Relaxed surfaces of CoNi7 (Fm-3m)

Miller indices refer to the conventional cell with roughly a = 7.0 Å. A slab's termination, or an adsorbate's site, needn't be the most stable one. Unless it was free, the lattice is the bulk crystal's, which may come from another functional.

A (111) slab (3 Co and 21 Ni atoms, net moment 21.5 μB), relaxed in r2SCAN with the first 8 atoms held:
24
Lattice="4.9268 0 0 -2.4634 4.2667 0 0 0 24.0768" pbc="T T F"
Ni 0 1.422 11.033
Ni 2.463 1.422 11.033
Ni -1.232 3.556 11.033
Ni 1.232 3.556 11.033
Ni 1.232 0.711 13.044
Ni 3.695 0.711 13.044
Co 0 2.844 13.044
Ni 2.463 2.844 13.044
Ni 1.236 0.714 7.036
Ni 3.691 0.714 7.036
Ni 0 2.844 7.044
Ni 2.463 2.84 7.036
Co 0 0 9
Ni 2.463 0 9.027
Ni -1.232 2.133 9.027
Ni 1.232 2.133 9.027
Ni 0 0 15.05
Ni -1.23 2.134 15.054
Ni 1.23 2.134 15.054
Ni 0 4.265 15.054
Ni 0 1.418 17.028
Co 2.463 1.422 17.047
Ni -1.235 3.558 17.028
Ni 1.235 3.558 17.028

A (331) slab (7 Co and 49 Ni atoms, net moment 50.7 μB), relaxed in r2SCAN with the first 24 atoms held:
56
Lattice="4.9268 0 0 2.4634 10.7377 0 0 0 24.41" pbc="T T F"
Co 2.463 3.956 10.207
Ni 4.927 3.956 10.207
Ni 3.695 9.325 10.207
Ni 6.158 9.325 10.207
Ni 2.463 0.565 11.006
Ni 4.927 0.565 11.006
Ni 3.695 5.934 11.006
Ni 6.158 5.934 11.006
Ni 1.232 2.543 11.805
Ni 3.695 2.543 11.805
Ni 2.463 7.912 11.805
Co 4.927 7.912 11.805
Ni 2.463 4.521 12.605
Ni 4.927 4.521 12.605
Ni 3.695 9.89 12.605
Ni 6.158 9.89 12.605
Ni 2.463 1.13 13.404
Co 4.927 1.13 13.404
Ni 3.695 6.499 13.404
Ni 6.158 6.499 13.404
Ni 1.232 3.108 14.203
Ni 3.695 3.108 14.203
Ni 2.463 8.477 14.203
Ni 4.927 8.477 14.203
Ni 1.232 1.408 7.119
Ni 3.694 1.408 7.119
Ni 2.463 6.78 7.124
Co 4.927 6.779 7.106
Ni 2.463 3.369 7.811
Ni 4.927 3.366 7.811
Ni 3.692 8.747 7.822
Ni 6.162 8.747 7.822
Co 2.463 10.705 8.542
Ni 1.227 5.318 8.581
Ni 3.699 5.318 8.581
Ni 4.927 10.693 8.591
Ni 1.232 1.966 9.416
Ni 3.695 1.966 9.416
Ni 2.463 7.333 9.39
Ni 4.927 7.333 9.414
Co 2.463 5.093 15.014
Ni 4.927 5.095 14.986
Ni 3.692 10.471 14.988
Ni 6.161 10.471 14.988
Ni 2.463 1.74 15.828
Ni 4.927 1.733 15.819
Ni 3.697 7.112 15.826
Ni 6.157 7.112 15.826
Ni 1.224 3.695 16.606
Ni 3.703 3.695 16.606
Ni 2.463 9.071 16.588
Co 4.927 9.088 16.6
Ni 1.229 0.297 17.296
Ni 3.698 0.297 17.296
Ni 2.463 5.661 17.304
Ni 4.927 5.652 17.291

A (110) slab (5 Co and 35 Ni atoms, net moment 36.2 μB), relaxed in r2SCAN with the first 12 atoms held:
40
Lattice="4.9268 0 0 0 6.9675 0 0 0 26.337" pbc="T T F"
Ni 0 0 11.937
Ni 2.463 0 11.937
Ni 0 3.484 11.937
Co 2.463 3.484 11.937
Ni 1.232 1.742 13.168
Ni 3.695 1.742 13.168
Ni 1.232 5.226 13.168
Ni 3.695 5.226 13.168
Co 0 0 14.4
Ni 2.463 0 14.4
Ni 0 3.484 14.4
Ni 2.463 3.484 14.4
Ni 0 0 7.135
Ni 2.463 0 7.153
Ni 1.235 1.761 8.256
Ni 3.692 1.761 8.256
Ni 1.235 5.206 8.256
Ni 3.692 5.206 8.256
Ni 0 3.484 9.446
Ni 2.463 3.484 9.448
Co 0 0 9.462
Ni 2.463 0 9.495
Ni 1.232 1.751 10.713
Ni 3.695 1.751 10.713
Ni 1.232 5.216 10.713
Ni 3.695 5.216 10.713
Ni 1.233 1.754 15.622
Ni 3.694 1.754 15.622
Ni 1.233 5.213 15.622
Ni 3.694 5.213 15.622
Ni 0 0 16.843
Ni 2.463 0 16.881
Ni 0 3.484 16.885
Co 2.463 3.484 16.919
Ni 1.234 1.769 18.073
Ni 3.693 1.769 18.073
Ni 1.234 5.198 18.073
Ni 3.693 5.198 18.073
Co 0 0 19.189
Ni 2.463 0 19.178

A (100) slab (3 Co and 21 Ni atoms, net moment 21.8 μB), relaxed in r2SCAN with the first 8 atoms held:
24
Lattice="4.9268 0 0 0 4.9268 0 0 0 22.7294" pbc="T T F"
Ni 0 0 10.494
Ni 2.463 0 10.494
Ni 0 2.463 10.494
Co 2.463 2.463 10.494
Ni 1.232 1.232 12.236
Ni 3.695 1.232 12.236
Ni 1.232 3.695 12.236
Ni 3.695 3.695 12.236
Co 0 0 6.986
Ni 2.463 0 7.067
Ni 0 2.463 7.067
Ni 2.463 2.463 7.087
Ni 1.229 1.229 8.741
Ni 3.698 1.229 8.741
Ni 1.229 3.698 8.741
Ni 3.698 3.698 8.741
Co 0 0 14.02
Ni 2.463 0 13.986
Ni 0 2.463 13.986
Ni 2.463 2.463 14.009
Ni 1.223 1.223 15.659
Ni 3.704 1.223 15.659
Ni 1.223 3.704 15.659
Ni 3.704 3.704 15.659
